Relaxed structures: Fm-3m NaCl(100) on F-43m AlAs(100)

2 cells of NaCl(100) on 2 of AlAs(100), with [010] along [001]; the film is strained by +2.1% and +2.1% in the plane and −0.6% along its normal. The learned potential PET-MAD placed the film on the substrate, for up to three pairs of terminations. DFT then relaxed up to 6 Å on each side of the interface, with the rest of the substrate held and the rest of the film rigid, and the same atoms of each slab alone.

The strained slab of Fm-3m NaCl(100) alone (14 Cl and 14 Na atoms), relaxed in r2SCAN+rVV10:
28
Lattice="4.0073 4.0073 0 -4.0073 4.0073 0 0 0 30.24" pbc="T T F"
Cl 0.001 1.989 6.8
Cl 0 5.996 6.794
Na -2.005 3.99 6.898
Na 2.005 3.997 6.901
Na 0.002 1.993 9.577
Cl -2.006 3.995 9.614
Cl 2.001 3.998 9.611
Na -0.002 5.997 9.575
Cl 0.001 1.996 12.36
Na -2.002 3.999 12.36
Na 2.005 3.999 12.36
Cl 0.001 6.003 12.36
Na 0.001 1.996 15.119
Cl -2.002 3.999 15.119
Cl 2.005 3.999 15.119
Na 0.001 6.003 15.119
Cl 0.001 1.996 17.877
Na -2.002 3.999 17.877
Na 2.005 3.999 17.877
Cl 0.001 6.003 17.877
Cl -2.002 3.997 20.625
Cl 2.006 3.997 20.625
Na 0.013 2.001 20.656
Na 0.013 6.008 20.656
Na -1.999 3.998 23.345
Na 2.008 3.998 23.345
Cl 0.004 1.992 23.446
Cl 0.004 6 23.446

The interface (14 Al, 14 As, 14 Cl and 14 Na atoms), relaxed in r2SCAN+rVV10:
56
Lattice="4.0073 4.0073 0 -4.0073 4.0073 0 0 0 53.76" pbc="T T F"
As -2.001 3.984 6.857
Al -3.483 4.006 8.65
Al -0.526 4.009 8.654
As 0.004 2.005 9.966
As 0 6.012 9.969
Al 2.004 2.027 11.397
Al 2.005 5.987 11.395
As -2.004 4.007 12.807
As 2.004 4.007 12.807
Al 0 0 14.223
Al 0 4.007 14.223
As 0 2.004 15.64
As 0 6.011 15.64
Al -2.004 2.004 17.057
Al 2.004 2.004 17.057
As -2.004 4.007 18.474
As 2.004 4.007 18.474
Al 0 0 19.89
Al 0 4.007 19.89
As 0.002 2.004 21.321
As 0.001 6.011 21.299
Al -1.979 6.015 22.73
Al 1.983 6.015 22.729
As -2.001 4.011 24.172
As 2.007 4.013 24.171
Al 0.003 0.54 25.497
Al 0.003 3.48 25.496
As 0.013 2.01 27.284
Cl -3.978 3.98 30.218
Cl 0.029 4.04 30.218
Na -1.955 2.006 30.26
Na -1.995 6.013 30.265
Cl -1.967 2.009 33.013
Na -3.978 4.005 32.999
Na 0.03 4.02 32.999
Cl -1.981 6.016 33.015
Na -1.972 2.009 35.777
Cl -3.976 4.013 35.777
Cl 0.032 4.013 35.777
Na -1.972 6.017 35.777
Cl -1.972 2.009 38.535
Na -3.976 4.013 38.535
Na 0.032 4.013 38.535
Cl -1.972 6.017 38.535
Na -1.972 2.009 41.294
Cl -3.976 4.013 41.294
Cl 0.032 4.013 41.294
Na -1.972 6.017 41.294
Cl -1.972 2.008 44.042
Cl -1.972 6.015 44.042
Na -3.964 4.018 44.073
Na 0.043 4.018 44.073
Na -1.969 2.008 46.761
Na -1.969 6.016 46.761
Cl -3.974 4.01 46.863
Cl 0.034 4.01 46.863
